Relaxed surfaces of HfCuF7 (P21)

Miller indices refer to the conventional cell with roughly a = 5.4 Å, b = 5.2 Å, c = 7.6 Å, beta = 100.6°. A slab's termination, or an adsorbate's site, needn't be the most stable one. Unless it was free, the lattice is the bulk crystal's, which may come from another functional.

A (001) slab (8 Cu, 56 F and 8 Hf atoms), relaxed in r2SCAN+rVV10:
72
Lattice="5.2078 0 0 0 10.8542 0 0 0 30.1904" pbc="T T F"
F 1.419 1.999 7.384
F 1.419 7.426 7.384
F 2.534 0.41 9.13
F 5.049 0.755 9.122
F 2.534 5.837 9.13
F 5.049 6.182 9.122
Cu 1.354 1.934 9.169
F 0.124 3.417 9.17
Cu 1.354 7.361 9.169
F 0.124 8.844 9.17
F 2.746 3.261 9.294
F 2.746 8.688 9.294
Hf 4 4.685 10.019
Hf 4 10.112 10.019
F 1.266 1.926 11.169
F 0.533 4.973 11.217
F 1.266 7.353 11.169
F 0.533 10.4 11.217
F 3.122 0.263 11.539
F 3.876 3.264 11.537
F 3.122 5.69 11.539
F 3.876 8.691 11.537
Hf 1.347 0.652 12.794
Hf 1.347 6.08 12.794
F 0.212 2.273 13.4
Cu 3.9 3.387 13.415
F 2.249 4.307 13.382
F 0.212 7.7 13.4
Cu 3.9 8.815 13.415
F 2.249 9.734 13.382
F 2.891 1.809 13.468
F 4.852 5.016 13.47
F 2.891 7.236 13.468
F 4.852 10.443 13.47
F 1.331 0.627 14.923
F 1.331 6.054 14.923
F 3.935 3.412 15.268
F 3.935 8.839 15.268
F 0.287 2.23 16.723
F 2.249 4.45 16.72
F 0.287 7.657 16.723
F 2.249 9.877 16.72
Cu 1.296 0.651 16.775
F 2.816 1.766 16.79
F 4.853 5.158 16.808
Cu 1.296 6.078 16.775
F 2.816 7.193 16.79
F 4.853 10.586 16.808
Hf 3.951 3.386 17.396
Hf 3.951 8.813 17.396
F 1.272 0.775 18.653
F 0.518 3.775 18.651
F 1.272 6.202 18.653
F 0.518 9.203 18.651
F 3.87 2.113 19.021
F 3.137 4.492 18.973
F 3.87 7.54 19.021
F 3.137 9.919 18.973
Hf 1.396 4.781 20.171
Hf 1.396 10.208 20.171
F 0.142 0.777 20.896
F 0.142 6.205 20.896
F 2.728 0.622 21.021
Cu 3.958 2.104 21.021
F 2.728 6.049 21.021
Cu 3.958 7.531 21.021
F 2.445 3.284 21.068
F 5.137 3.629 21.061
F 2.445 8.711 21.068
F 5.137 9.056 21.061
F 4.023 2.04 22.806
F 4.023 7.467 22.806

A (001) slab (8 Cu, 56 F and 8 Hf atoms), relaxed in r2SCAN+rVV10:
72
Lattice="5.2078 0 0 0 10.8542 0 0 0 29.5965" pbc="T T F"
F 1.898 1.927 7.171
F 1.898 7.355 7.171
F 3.581 4.587 7.547
F 3.581 10.014 7.547
F 4.972 0.921 8.962
Hf 1.463 2.02 8.985
F 0.397 3.735 8.991
F 4.972 6.348 8.962
Hf 1.463 7.447 8.985
F 0.397 9.162 8.991
Cu 3.999 4.726 9.286
Cu 3.999 10.153 9.286
F 2.428 0.327 9.551
F 3.088 3.087 9.592
F 2.428 5.755 9.551
F 3.088 8.514 9.591
F 1.105 2.098 11.015
F 1.105 7.526 11.015
F 4.29 4.86 11.213
F 4.29 10.287 11.213
F 2.367 0.47 12.566
F 2.367 5.897 12.566
F 2.928 3.185 12.68
F 2.928 8.612 12.68
F 4.903 1.223 12.907
Cu 1.396 2.06 12.862
F 0.487 3.691 12.857
F 4.903 6.65 12.907
Cu 1.396 7.487 12.862
F 0.487 9.118 12.857
Hf 4.059 4.806 13.297
Hf 4.059 10.233 13.297
F 1.493 2.114 14.725
F 0.429 5.266 14.726
F 1.493 7.541 14.725
F 0.429 10.693 14.726
F 3.033 0.161 14.87
F 4.097 3.313 14.872
F 3.033 5.588 14.87
F 4.097 8.74 14.872
Hf 1.455 0.621 16.299
Hf 1.455 6.048 16.299
F 3.091 1.736 16.739
Cu 4 3.367 16.735
F 2.299 4.204 16.69
F 3.091 7.163 16.739
Cu 4 8.794 16.735
F 2.299 9.631 16.69
F 0.324 2.242 16.917
F 0.324 7.669 16.917
F 4.971 4.957 17.031
F 4.971 10.384 17.031
F 1.686 0.567 18.384
F 1.686 5.994 18.384
F 3.709 3.329 18.582
F 3.709 8.756 18.582
F 0.484 2.341 20.005
F 5.032 5.1 20.046
F 0.484 7.768 20.005
F 5.032 10.527 20.046
Cu 1.395 0.701 20.31
Cu 1.395 6.128 20.311
F 3 1.692 20.605
Hf 4.067 3.407 20.612
F 2.368 4.506 20.635
F 3 7.119 20.605
Hf 4.067 8.834 20.612
F 2.368 9.933 20.635
F 0.977 0.84 22.05
F 0.977 6.267 22.05
F 4.502 3.5 22.425
F 4.502 8.927 22.425

A (10-2) slab (16 Cu, 112 F and 16 Hf atoms), relaxed in r2SCAN+rVV10 with the first 56 atoms held:
144
Lattice="5.2078 0 0 0 24.0713 0 0 0 27.9001" pbc="T T F"
Hf 3.979 2.085 11.537
Hf 3.979 14.121 11.537
F 0.331 0.794 11.778
Cu 3.933 7.421 11.751
F 0.331 12.83 11.778
Cu 3.933 19.457 11.751
F 2.844 0.452 12.096
F 2.844 12.488 12.096
F 3.06 3.788 12.227
F 3.06 15.824 12.227
F 0.456 3.21 12.321
F 0.456 15.246 12.321
F 0.24 6.546 12.452
F 0.24 18.582 12.452
F 2.935 6.205 12.77
Cu 1.329 11.613 12.797
F 2.935 18.24 12.77
Cu 1.329 23.648 12.797
Hf 1.375 4.913 13.011
Hf 1.375 16.949 13.011
F 3.973 8.554 13.236
F 3.973 20.589 13.236
F 4.871 10.9 13.346
F 4.871 22.935 13.346
F 3.948 1.94 13.671
F 2.275 10.263 13.696
F 3.948 13.976 13.671
F 2.275 22.298 13.696
F 1.344 0.79 14.23
F 4.879 4.503 14.204
F 1.344 12.826 14.23
F 4.879 16.539 14.204
F 2.267 3.866 14.554
F 2.267 15.902 14.554
F 1.369 6.212 14.664
F 1.369 18.248 14.664
Hf 3.979 9.853 14.889
Hf 3.979 21.888 14.889
Cu 3.933 3.153 15.103
F 0.331 8.561 15.13
Cu 3.933 15.189 15.103
F 0.331 20.597 15.13
F 2.844 8.22 15.448
F 2.844 20.255 15.448
F 3.06 11.555 15.579
F 3.06 23.591 15.579
F 0.456 10.978 15.673
F 0.456 23.014 15.673
F 0.24 2.278 15.804
F 0.24 14.313 15.804
F 2.935 1.936 16.122
Cu 1.329 7.345 16.149
F 2.935 13.972 16.122
Cu 1.329 19.38 16.149
Hf 1.375 0.645 16.363
Hf 1.375 12.681 16.363
F 3.761 6.546 6.37
F 3.761 18.582 6.37
F 4.839 0.546 7.176
F 4.838 12.582 7.177
F 2.455 0.195 7.596
F 2.455 12.23 7.597
F 1.145 2.798 7.95
F 1.145 14.834 7.95
Hf 3.942 6.349 8.228
Cu 3.916 11.623 8.243
Hf 3.942 18.385 8.228
Cu 3.916 23.659 8.243
F 0.385 5.279 8.359
F 0.385 17.315 8.359
F 0.028 7.973 8.485
F 0.028 20.009 8.485
F 2.835 4.744 8.552
F 2.486 7.778 8.601
F 2.835 16.78 8.552
F 2.486 19.814 8.601
F 0.253 10.616 8.721
F 0.252 22.651 8.722
F 2.948 10.246 9.12
F 2.947 22.283 9.12
Cu 1.288 3.83 9.4
Cu 1.288 15.866 9.401
Hf 1.307 9.204 9.673
Hf 1.307 21.239 9.673
F 4.034 0.838 9.94
F 4.034 12.874 9.94
F 4.8 3.297 10.033
F 4.8 15.333 10.033
F 2.247 2.511 10.316
F 3.995 6.285 10.306
F 2.247 14.547 10.316
F 3.996 18.321 10.306
F 4.885 8.747 10.816
F 4.884 20.783 10.816
F 1.402 5.08 10.891
F 1.402 17.116 10.891
F 2.279 8.154 11.114
F 2.279 20.19 11.114
F 1.372 10.554 11.178
F 1.372 22.59 11.178
F 3.976 4.212 16.722
F 3.976 16.247 16.722
F 4.883 6.612 16.786
F 4.883 18.647 16.786
F 4.006 9.686 17.009
F 4.006 21.721 17.009
F 2.281 6.019 17.084
F 2.281 18.055 17.084
F 4.851 0.219 17.584
F 1.392 8.48 17.594
F 4.851 12.255 17.584
F 1.392 20.516 17.594
F 2.196 11.469 17.867
F 2.196 23.505 17.867
F 1.43 1.892 17.96
F 1.431 13.927 17.96
Hf 3.911 5.562 18.227
Hf 3.911 17.598 18.227
Cu 3.892 10.936 18.5
Cu 3.892 22.971 18.5
F 0.343 4.519 18.78
F 0.344 16.555 18.78
F 2.856 4.15 19.178
F 2.857 16.186 19.179
F 5.09 6.987 19.299
F 0.231 10.022 19.348
F 5.089 19.023 19.299
F 0.231 22.058 19.348
F 2.632 6.792 19.415
F 2.632 18.828 19.415
F 2.989 9.487 19.541
F 2.989 21.523 19.541
Cu 1.312 3.142 19.657
Hf 1.338 8.417 19.672
Cu 1.312 15.178 19.657
Hf 1.338 20.452 19.672
F 3.749 11.968 19.95
F 3.749 24.004 19.95
F 5.059 2.536 20.304
F 5.059 14.571 20.303
F 2.235 2.184 20.724
F 2.234 14.219 20.723
F 1.157 8.22 21.53
F 1.157 20.256 21.53

A (010) slab (8 Cu, 56 F and 8 Hf atoms), relaxed in r2SCAN+rVV10 with the first 26 atoms held:
72
Lattice="8.4598 0 0 3.2782 9.5375 0 0 0 25.4156" pbc="T T F"
Hf 1.59 0.117 11.239
F 3.438 1.119 11.233
Cu 5.066 2.034 11.193
F 6.747 2.869 11.208
Hf 7.459 4.885 11.239
F 9.307 5.888 11.233
Cu 2.475 6.803 11.193
F 4.156 7.638 11.208
F 1.24 1.948 12.131
F 4.183 3.395 12.139
F 7.109 6.716 12.131
F 10.052 8.163 12.139
F 5.592 1.044 12.708
F 3.001 5.813 12.708
F 8.549 4.152 12.799
F 5.958 8.921 12.799
F 6.115 4.611 12.924
F 3.525 9.38 12.924
F 7.582 1.9 13.812
Cu 9.263 2.735 13.797
F 2.431 3.65 13.837
Hf 4.279 4.652 13.843
F 4.991 6.669 13.812
Cu 6.672 7.503 13.797
F 8.3 8.418 13.837
Hf 10.148 9.421 13.843
F 8.748 3.659 7.127
F 6.201 8.519 7.115
F 11.026 8.934 7.068
F 5.393 3.826 7.326
F 3.164 5.777 7.482
F 8.438 8.535 8.142
F 2.52 3.42 8.194
F 5.42 6.478 8.207
F 7.737 1.705 8.35
Cu 6.869 7.531 8.338
Cu 9.343 2.679 8.385
Hf 4.273 4.695 8.583
Hf 10.225 9.351 8.711
F 7.65 6.467 9.532
F 10.473 7.541 9.504
F 1.598 1.526 9.562
F 4.473 2.87 9.632
F 8.496 3.936 9.852
F 5.894 8.692 9.861
F 5.675 0.691 10.016
F 5.711 4.994 10.199
F 3.164 5.363 10.217
F 8.196 0.134 10.301
F 7.703 6.189 14.638
F 10.534 7.617 14.648
F 1.696 1.422 14.814
F 4.565 2.81 14.758
F 8.668 3.637 15.336
F 5.739 0.679 15.381
F 5.795 4.792 15.436
F 6.202 8.353 15.388
F 8.174 0.163 15.504
F 3.284 5.386 15.508
Hf 1.552 0.026 16.355
Cu 5.096 2.063 16.373
Hf 7.547 5.096 16.414
Cu 2.537 6.746 16.471
F 4.164 7.551 16.581
F 9.509 5.714 16.726
F 3.171 0.942 16.85
F 4.471 3.386 17.257
F 6.912 6.558 17.428
F 10.311 7.954 17.456
F 7.351 3.688 17.647
F 5.755 1.37 17.78
F 0.85 0.372 18.05

A (10-1) slab (8 Cu, 56 F and 8 Hf atoms, net moment 4 μB), relaxed in r2SCAN+rVV10 with the first 48 atoms held:
72
Lattice="5.2078 0 0 0 8.4598 0 0 0 36.0955" pbc="T T F"
F 2.844 5.592 11.938
F 1.369 3.438 12.014
F 4.879 1.686 12.269
F 2.267 1.24 12.842
F 3.948 7.582 12.795
Cu 1.329 5.066 12.929
Cu 3.933 0.803 13.629
F 4.871 4.629 13.716
F 1.344 6.747 13.763
F 2.275 4.183 14.289
F 3.973 2.431 14.544
F 0.24 0.277 14.62
F 2.935 0.089 15.046
Hf 3.979 4.279 15.547
F 3.06 6.115 15.506
F 0.456 5.623 15.821
Hf 1.375 7.459 15.78
F 0.331 3.189 16.28
F 2.844 3.001 16.707
F 1.369 0.847 16.783
F 4.879 7.555 17.038
F 3.948 4.991 17.563
F 2.267 7.109 17.611
Cu 1.329 2.475 17.698
Cu 3.933 6.672 18.398
F 4.871 2.038 18.484
F 1.344 4.156 18.532
F 2.275 1.592 19.058
F 3.973 8.3 19.313
F 0.24 6.146 19.388
F 2.935 5.958 19.815
Hf 3.979 1.688 20.315
F 3.06 3.525 20.274
Hf 1.375 4.868 20.549
F 0.456 3.032 20.59
F 0.331 0.598 21.049
F 2.844 0.41 21.476
F 1.369 6.716 21.551
F 4.879 4.964 21.806
F 3.948 2.4 22.332
F 2.267 4.518 22.38
Cu 1.329 8.344 22.466
Cu 3.933 4.081 23.167
F 1.344 1.566 23.301
F 4.871 7.907 23.253
F 2.275 7.461 23.827
F 3.973 5.709 24.082
F 0.24 3.555 24.157
F 2.644 0.63 7.624
F 3.942 2.681 7.604
Cu 4.084 1.17 8.363
F 4.413 7.925 8.939
F 0.309 1.797 9.364
F 3.606 5.573 9.487
F 2.862 2.406 10.141
F 2.71 8.427 10.671
Hf 4.039 6.889 10.759
F 0.422 8.197 11.025
Hf 1.395 1.592 11.059
F 0.33 5.701 11.444
F 2.933 3.447 24.651
Hf 3.999 7.555 25.037
F 3.026 0.95 25.071
Hf 1.435 2.259 25.337
F 0.106 0.72 25.424
F 0.258 6.741 25.955
F 1.002 3.574 26.609
F 2.913 7.35 26.732
F 1.81 1.222 27.157
Cu 1.48 7.978 27.733
F 0.04 0.057 28.471
F 1.338 6.466 28.492

A (001) slab (12 Cu, 84 F and 12 Hf atoms), relaxed in r2SCAN+rVV10 with the first 40 atoms held:
108
Lattice="5.2078 0 0 0 10.8542 0 0 0 37.624" pbc="T T F"
F 1.369 0.658 14.934
F 1.369 6.085 14.934
F 3.973 3.381 15.257
F 3.973 8.808 15.257
F 2.275 4.441 16.674
F 2.275 9.868 16.674
Cu 1.329 0.631 16.801
F 2.844 1.752 16.79
F 0.331 2.217 16.751
F 4.871 5.158 16.792
Cu 1.329 6.058 16.801
F 2.844 7.179 16.79
F 0.331 7.644 16.751
F 4.871 10.585 16.792
Hf 3.979 3.382 17.359
Hf 3.979 8.809 17.359
F 1.344 0.7 18.677
F 0.456 3.782 18.671
F 1.344 6.127 18.677
F 0.456 9.209 18.671
F 3.948 1.95 18.947
F 3.948 7.377 18.947
F 3.06 4.295 18.953
F 3.06 9.722 18.953
Hf 1.375 4.695 20.265
Hf 1.375 10.122 20.265
F 0.24 0.898 20.834
Cu 3.933 2.019 20.823
F 2.267 2.919 20.832
F 0.24 6.325 20.834
Cu 3.933 7.446 20.823
F 2.267 8.346 20.832
F 2.935 0.433 20.873
F 4.879 3.636 20.95
F 2.935 5.86 20.873
F 4.879 9.063 20.95
F 1.369 4.696 22.367
F 1.369 10.123 22.367
F 3.973 1.992 22.69
F 3.973 7.419 22.69
F 1.451 2.007 7.389
F 1.451 7.434 7.389
F 2.569 0.418 9.132
F 5.085 0.763 9.129
F 2.569 5.845 9.132
F 5.085 6.19 9.129
Cu 1.39 1.943 9.175
F 0.161 3.425 9.176
Cu 1.39 7.37 9.175
F 0.161 8.852 9.176
F 2.782 3.269 9.292
F 2.782 8.696 9.292
Hf 4.034 4.693 10.021
Hf 4.034 10.12 10.021
F 1.305 1.927 11.174
F 0.56 4.979 11.229
F 1.305 7.354 11.174
F 0.56 10.406 11.229
F 3.151 0.256 11.544
F 3.906 3.264 11.532
F 3.151 5.683 11.544
F 3.906 8.691 11.532
Hf 1.379 0.656 12.806
Hf 1.379 6.083 12.806
F 0.247 2.283 13.393
Cu 3.933 3.391 13.405
F 2.283 4.312 13.396
F 0.247 7.71 13.393
Cu 3.933 8.818 13.405
F 2.283 9.739 13.396
F 2.93 1.811 13.459
F 4.886 5.019 13.486
F 2.93 7.238 13.459
F 4.886 10.446 13.486
F 2.282 3.059 24.138
F 2.282 8.486 24.138
F 2.851 0.368 24.231
F 0.327 0.839 24.165
F 4.886 3.765 24.228
Cu 1.329 4.686 24.219
F 2.851 5.795 24.231
F 0.327 6.266 24.165
F 4.886 9.193 24.228
Cu 1.329 10.113 24.219
Hf 3.983 1.994 24.818
Hf 3.983 7.421 24.818
F 0.547 2.394 26.08
F 1.302 4.813 26.092
F 0.547 7.821 26.08
F 1.302 10.24 26.092
F 3.164 3.098 26.395
F 3.164 8.525 26.395
F 3.909 0.723 26.45
F 3.909 6.15 26.45
Hf 1.43 3.384 27.604
Hf 1.43 8.811 27.604
F 0.178 4.808 28.332
F 0.178 10.235 28.332
Cu 3.994 0.707 28.449
F 2.765 4.653 28.448
Cu 3.994 6.134 28.449
F 2.765 10.08 28.448
F 2.481 1.887 28.495
F 5.172 2.232 28.492
F 2.481 7.314 28.495
F 5.172 7.659 28.492
F 4.055 0.643 30.235
F 4.055 6.07 30.235
